Relaxed structures from a DFT study of H at the Σ3 (112)[1-10] symmetric tilt grain boundary (coherent twin) in bcc Mo

They can include metastable forms and reference structures, such as a clean host or a free molecule. Learned potentials proposed many of the starting structures, and made any amorphous part.

A bicrystal and its third vector (HMo120), relaxed in r2SCAN:
121
Lattice="8.9117 0 0 4.4559 8.186 -0.0003 0 -0.0009 25.8978" pbc="T T T"
Mo 2.225 0.469 0.001
Mo 6.68 0.469 0.001
Mo 2.225 3.198 0.001
Mo 6.679 3.198 0.001
Mo 6.68 5.927 0.001
Mo 11.136 5.927 0.001
Mo 4.452 2.271 1.364
Mo 8.908 2.271 1.364
Mo 4.452 4.999 1.364
Mo 8.908 4.999 1.364
Mo 4.452 7.728 1.365
Mo 8.908 7.728 1.365
Mo 2.224 1.374 2.615
Mo 6.68 1.374 2.615
Mo 6.68 4.102 2.615
Mo 11.136 4.102 2.615
Mo 6.68 6.831 2.614
Mo 11.136 6.831 2.614
Mo 4.452 0.447 3.899
Mo 8.908 0.448 3.898
Mo 4.452 3.176 3.899
Mo 8.908 3.176 3.9
Mo 4.452 5.905 3.899
Mo 8.908 5.905 3.899
Mo 2.224 2.268 5.178
Mo 6.68 2.268 5.179
Mo 6.68 4.997 5.179
Mo 11.136 4.997 5.178
Mo 6.68 7.725 5.178
Mo 11.136 7.726 5.178
Mo 4.452 1.363 6.47
Mo 8.908 1.363 6.47
Mo 4.452 4.091 6.47
Mo 8.908 4.093 6.47
Mo 4.452 6.82 6.468
Mo 8.908 6.821 6.469
Mo 2.225 0.457 7.763
Mo 6.68 0.457 7.763
Mo 2.223 3.185 7.762
Mo 6.681 3.185 7.763
Mo 6.68 5.913 7.763
Mo 11.136 5.913 7.762
Mo 4.453 2.277 9.043
Mo 8.908 2.281 9.037
Mo 4.452 5.003 9.037
Mo 8.908 5.009 9.043
Mo 4.452 7.734 9.038
Mo 8.908 7.735 9.044
Mo 2.228 1.355 10.326
Mo 6.678 1.353 10.328
Mo 2.224 4.079 10.33
Mo 6.68 4.079 10.33
Mo 6.679 6.811 10.328
Mo 11.135 6.81 10.325
Mo 8.911 0.5 11.549
Mo 4.45 0.453 11.586
Mo 4.453 3.176 11.583
Mo 8.908 3.194 11.577
Mo 4.455 5.884 11.557
Mo 8.907 5.913 11.583
Mo 6.685 4.978 12.95
Mo 11.127 4.968 12.95
H 4.258 7.332 12.949
Mo 6.683 7.711 12.95
Mo 11.13 7.699 12.95
Mo 2.219 2.257 12.95
Mo 6.684 2.26 12.95
Mo 4.45 0.451 14.314
Mo 4.453 3.174 14.316
Mo 8.908 3.193 14.322
Mo 4.455 5.883 14.342
Mo 8.907 5.911 14.316
Mo 8.911 0.499 14.351
Mo 2.228 1.354 15.574
Mo 6.678 1.352 15.572
Mo 2.224 4.078 15.57
Mo 6.68 4.077 15.57
Mo 6.679 6.81 15.572
Mo 11.135 6.809 15.574
Mo 4.453 2.275 16.856
Mo 8.908 2.28 16.863
Mo 4.452 5.002 16.862
Mo 8.908 5.008 16.857
Mo 4.452 7.733 16.862
Mo 8.908 7.734 16.856
Mo 2.225 0.455 18.137
Mo 6.68 0.455 18.137
Mo 2.223 3.184 18.138
Mo 6.681 3.184 18.137
Mo 6.68 5.911 18.137
Mo 11.136 5.911 18.138
Mo 4.452 1.362 19.429
Mo 8.908 1.361 19.43
Mo 4.452 4.09 19.43
Mo 8.908 4.091 19.43
Mo 4.452 6.818 19.431
Mo 8.908 6.82 19.43
Mo 2.224 2.267 20.721
Mo 6.68 2.267 20.721
Mo 6.68 4.996 20.721
Mo 11.136 4.996 20.721
Mo 6.68 7.724 20.721
Mo 11.136 7.724 20.721
Mo 4.452 0.446 22.001
Mo 8.908 0.446 22.001
Mo 4.452 3.175 22.001
Mo 8.908 3.174 22
Mo 4.452 5.903 22.001
Mo 8.908 5.903 22.001
Mo 2.224 1.373 23.285
Mo 6.68 1.373 23.285
Mo 6.68 4.101 23.285
Mo 11.136 4.101 23.285
Mo 6.68 6.83 23.286
Mo 11.136 6.83 23.286
Mo 4.452 2.269 24.536
Mo 8.908 2.269 24.536
Mo 4.452 4.998 24.535
Mo 8.908 4.997 24.535
Mo 4.452 7.727 24.535
Mo 8.908 7.726 24.535

A bicrystal and its third vector (HMo60), relaxed in r2SCAN:
61
Lattice="4.4559 2.7287 -0.0002 -4.4559 5.4573 -0.0004 0.0001 -0.002 25.9107" pbc="T T T"
Mo -2.221 3.208 0.001
Mo 2.234 3.208 0
Mo -2.221 5.936 0
Mo 0.005 2.28 1.362
Mo 0.006 5.009 1.363
Mo 0.005 7.737 1.364
Mo 2.232 1.382 2.613
Mo -2.223 4.111 2.614
Mo 2.232 4.111 2.613
Mo 0.002 0.454 3.896
Mo 0.002 3.182 3.897
Mo 0.002 5.911 3.897
Mo 2.229 2.272 5.176
Mo -2.228 5.001 5.176
Mo 2.229 5.001 5.176
Mo -0.001 1.364 6.469
Mo -0.002 4.093 6.468
Mo -0.001 6.821 6.467
Mo -2.232 3.18 7.762
Mo 2.227 3.183 7.761
Mo -2.231 5.911 7.761
Mo -0.004 2.276 9.038
Mo -0.006 4.998 9.034
Mo -0.001 7.728 9.038
Mo -2.237 4.074 10.327
Mo 2.221 4.076 10.329
Mo -2.23 6.806 10.321
Mo 0 0.49 11.555
Mo -0.004 3.177 11.587
Mo -0.009 5.875 11.564
Mo 2.216 2.24 12.956
Mo -2.242 4.957 12.956
Mo 2.226 4.973 12.956
H -0.193 7.32 12.956
Mo -0.004 3.177 14.325
Mo -0.009 5.875 14.349
Mo 0 0.49 14.357
Mo -2.237 4.074 15.585
Mo 2.221 4.076 15.583
Mo -2.23 6.807 15.59
Mo -0.004 2.276 16.874
Mo -0.006 4.998 16.878
Mo -0.001 7.729 16.874
Mo -2.232 3.18 18.15
Mo 2.227 3.182 18.151
Mo -2.231 5.91 18.15
Mo -0.001 1.364 19.444
Mo -0.001 4.092 19.445
Mo -0.001 6.821 19.445
Mo 2.229 2.272 20.736
Mo -2.228 5 20.736
Mo 2.229 5 20.736
Mo 0.003 0.453 22.016
Mo 0.003 3.181 22.015
Mo 0.002 5.91 22.015
Mo 2.232 1.382 23.299
Mo -2.223 4.11 23.299
Mo 2.233 4.11 23.299
Mo 0.006 5.009 24.549
Mo 0.005 7.737 24.549
Mo 0.006 2.28 24.55

A bicrystal and its third vector (HMo20), relaxed in r2SCAN:
21
Lattice="4.4559 0 0 0 2.7287 0.0004 0.0002 0.0036 25.9982" pbc="T T T"
Mo 2.226 0.467 0.001
Mo 4.453 2.274 1.36
Mo 2.225 1.374 2.614
Mo 4.453 0.449 3.896
Mo 2.225 2.271 5.178
Mo 4.453 1.37 6.468
Mo 2.226 0.46 7.765
Mo 4.454 2.285 9.037
Mo 2.223 1.368 10.337
Mo 0.001 0.48 11.558
H 4.234 1.888 13
Mo 2.213 2.222 13.001
Mo 0.001 0.479 14.441
Mo 2.223 1.368 15.663
Mo 4.454 2.285 16.962
Mo 2.226 0.461 18.235
Mo 4.453 1.371 19.531
Mo 2.225 2.272 20.821
Mo 4.453 0.45 22.103
Mo 2.226 1.376 23.386
Mo 4.454 2.274 24.638
